Relaxed structures: P63/mmc Ti(0001) on I4/mmm Ba4As2O(001)

14 cells of Ti(0001) on 4 of Ba4As2O(001), with [1-100] along [010]; the film is strained by +1.2% and +0.2% in the plane and −0.4% along its normal. The learned potential PET-MAD placed the film on the substrate, for up to three pairs of terminations. DFT then relaxed up to 6 Å on each side of the interface, with the rest of the substrate held and the rest of the film rigid, and the same atoms of each slab alone.

The interface (As24Ba48O12Ti70), relaxed in r2SCAN+rVV10:
154
Lattice="5.1361 0 0 0 20.5443 0 0 0 48" pbc="T T F"
Ba 0.001 0.014 6.722
Ba 0.001 5.15 6.722
Ba 0.001 10.286 6.722
Ba 0.001 15.422 6.722
As 2.565 2.566 7.455
As 2.565 7.702 7.455
As 2.565 12.838 7.455
As 2.565 17.974 7.455
O 0.003 0.004 9.286
O 0.003 5.14 9.286
O 0.003 10.276 9.286
O 0.003 15.412 9.286
Ba 2.565 0.003 9.698
Ba 5.133 2.574 9.702
Ba 2.565 5.139 9.698
Ba 5.133 7.71 9.702
Ba 2.565 10.275 9.698
Ba 5.133 12.846 9.702
Ba 2.565 15.411 9.698
Ba 5.133 17.982 9.702
As 2.568 2.568 12.192
As 2.568 7.704 12.192
As 2.568 12.84 12.192
As 2.568 17.976 12.192
Ba 0 0 12.87
Ba 0 5.136 12.87
Ba 0 10.272 12.87
Ba 0 15.408 12.87
Ba 2.568 2.568 15.452
Ba 2.568 7.704 15.452
Ba 2.568 12.84 15.452
Ba 2.568 17.976 15.452
As 0 0 16.131
As 0 5.136 16.131
As 0 10.272 16.131
As 0 15.408 16.131
Ba 2.568 0 18.472
Ba 0 2.568 18.472
O 2.568 2.568 18.472
Ba 2.568 5.136 18.472
Ba 0 7.704 18.472
O 2.568 7.704 18.472
Ba 2.568 10.272 18.472
Ba 0 12.84 18.472
O 2.568 12.84 18.472
Ba 2.568 15.408 18.472
Ba 0 17.976 18.472
O 2.568 17.976 18.472
As 0 0 20.813
As 0 5.136 20.813
As 0 10.272 20.813
As 0 15.408 20.813
Ba 2.568 2.568 21.492
Ba 2.568 7.704 21.492
Ba 2.568 12.84 21.492
Ba 2.568 17.976 21.492
Ba 0 0 24.073
Ba 0 5.136 24.073
Ba 0 10.272 24.073
Ba 0 15.408 24.073
As 2.568 2.568 24.752
As 2.568 7.704 24.752
As 2.568 12.84 24.752
As 2.568 17.976 24.752
O 0.015 10.253 26.742
Ba 0.008 12.841 26.737
O 0.016 15.429 26.743
O 0.019 5.144 26.849
O 0.019 20.538 26.85
Ba 2.584 0.034 27.047
Ba 2.584 5.104 27.046
Ba 0.005 7.748 27.056
Ba 2.584 10.287 27.079
Ba 2.584 15.396 27.081
Ba 0.004 17.935 27.056
Ba 0.001 2.569 27.217
As 2.638 12.842 29.225
Ba 0.072 10.784 29.701
Ba 0.072 14.901 29.702
As 2.558 2.572 29.802
Ba 0.115 5.413 29.809
Ba 0.114 20.274 29.809
As 2.533 8.207 29.861
As 2.538 17.48 29.86
Ti 2.725 12.845 31.843
Ti 2.716 1.108 32.13
Ti 0.141 2.573 32.078
Ti 2.717 4.038 32.129
Ti 2.712 6.881 32.13
Ti 0.139 8.368 32.123
Ti 2.658 9.907 32.139
Ti 2.658 15.783 32.139
Ti 0.137 17.321 32.122
Ti 2.711 18.808 32.13
Ti 0.117 5.465 32.547
Ti 0.102 11.309 32.469
Ti 0.102 14.381 32.469
Ti 0.117 20.225 32.547
Ti 3.657 2.574 34.347
Ti 3.624 8.422 34.335
Ti 3.624 17.268 34.335
Ti 3.47 11.407 34.416
Ti 1.078 12.845 34.432
Ti 3.47 14.284 34.416
Ti 1.043 1.196 34.457
Ti 1.045 3.949 34.457
Ti 3.452 5.489 34.483
Ti 1.029 7.043 34.463
Ti 0.988 9.81 34.469
Ti 0.989 15.88 34.469
Ti 1.03 18.647 34.463
Ti 3.453 20.201 34.483
Ti 2.676 1.105 36.741
Ti 0.108 2.572 36.741
Ti 2.676 4.04 36.741
Ti 0.108 5.507 36.741
Ti 2.676 6.975 36.741
Ti 0.108 8.442 36.741
Ti 2.676 9.91 36.741
Ti 0.108 11.377 36.741
Ti 2.676 12.845 36.741
Ti 0.108 14.312 36.741
Ti 2.676 15.78 36.741
Ti 0.108 17.247 36.741
Ti 2.676 18.714 36.741
Ti 0.108 20.182 36.741
Ti 0.992 1.102 39.088
Ti 3.56 2.569 39.088
Ti 0.992 4.037 39.088
Ti 3.56 5.504 39.088
Ti 0.992 6.972 39.088
Ti 3.56 8.439 39.088
Ti 0.992 9.906 39.088
Ti 3.56 11.374 39.088
Ti 0.992 12.841 39.088
Ti 3.56 14.309 39.088
Ti 0.992 15.776 39.088
Ti 3.56 17.244 39.088
Ti 0.992 18.711 39.088
Ti 3.56 20.178 39.088
Ti 2.683 1.1 41.251
Ti 0.115 2.567 41.251
Ti 2.683 4.035 41.251
Ti 0.115 5.502 41.251
Ti 2.683 6.97 41.251
Ti 0.115 8.437 41.251
Ti 2.683 9.905 41.251
Ti 0.115 11.372 41.251
Ti 2.683 12.84 41.251
Ti 0.115 14.307 41.251
Ti 2.683 15.774 41.251
Ti 0.115 17.242 41.251
Ti 2.683 18.709 41.251
Ti 0.115 20.177 41.251

The strained slab of P63/mmc Ti(0001) alone (Ti70), relaxed in r2SCAN+rVV10:
70
Lattice="5.1361 0 0 0 20.5443 0 0 0 22.4" pbc="T T F"
Ti 2.754 1.116 6.72
Ti 0.19 2.584 6.719
Ti 2.757 4.052 6.716
Ti 0.186 5.518 6.718
Ti 2.758 6.987 6.725
Ti 0.185 8.454 6.714
Ti 2.76 9.918 6.716
Ti 0.191 11.39 6.723
Ti 2.757 12.855 6.717
Ti 0.188 14.322 6.715
Ti 2.757 15.787 6.721
Ti 0.188 17.257 6.719
Ti 2.758 18.725 6.718
Ti 0.187 20.196 6.718
Ti 1.064 1.116 8.861
Ti 3.633 2.585 8.857
Ti 1.068 4.052 8.859
Ti 3.634 5.515 8.862
Ti 1.062 6.988 8.857
Ti 3.638 8.456 8.863
Ti 1.07 9.918 8.856
Ti 3.631 11.388 8.857
Ti 1.069 12.86 8.861
Ti 3.638 14.321 8.859
Ti 1.064 15.79 8.858
Ti 3.632 17.258 8.859
Ti 1.065 18.726 8.856
Ti 3.633 20.193 8.859
Ti 2.747 1.116 11.203
Ti 0.178 2.584 11.203
Ti 2.747 4.051 11.203
Ti 0.178 5.519 11.203
Ti 2.747 6.986 11.203
Ti 0.178 8.454 11.203
Ti 2.747 9.921 11.203
Ti 0.178 11.389 11.203
Ti 2.747 12.856 11.203
Ti 0.178 14.323 11.203
Ti 2.747 15.791 11.203
Ti 0.178 17.258 11.203
Ti 2.747 18.726 11.203
Ti 0.178 20.193 11.203
Ti 1.062 1.113 13.549
Ti 3.631 2.58 13.549
Ti 1.062 4.048 13.549
Ti 3.631 5.515 13.549
Ti 1.062 6.983 13.549
Ti 3.631 8.45 13.549
Ti 1.062 9.918 13.549
Ti 3.631 11.385 13.549
Ti 1.062 12.853 13.549
Ti 3.631 14.32 13.549
Ti 1.062 15.787 13.549
Ti 3.631 17.255 13.549
Ti 1.062 18.722 13.549
Ti 3.631 20.19 13.549
Ti 2.754 1.111 15.712
Ti 0.186 2.579 15.712
Ti 2.754 4.046 15.712
Ti 0.186 5.514 15.712
Ti 2.754 6.981 15.712
Ti 0.186 8.448 15.712
Ti 2.754 9.916 15.712
Ti 0.186 11.383 15.712
Ti 2.754 12.851 15.712
Ti 0.186 14.318 15.712
Ti 2.754 15.786 15.712
Ti 0.186 17.253 15.712
Ti 2.754 18.721 15.712
Ti 0.186 20.188 15.712
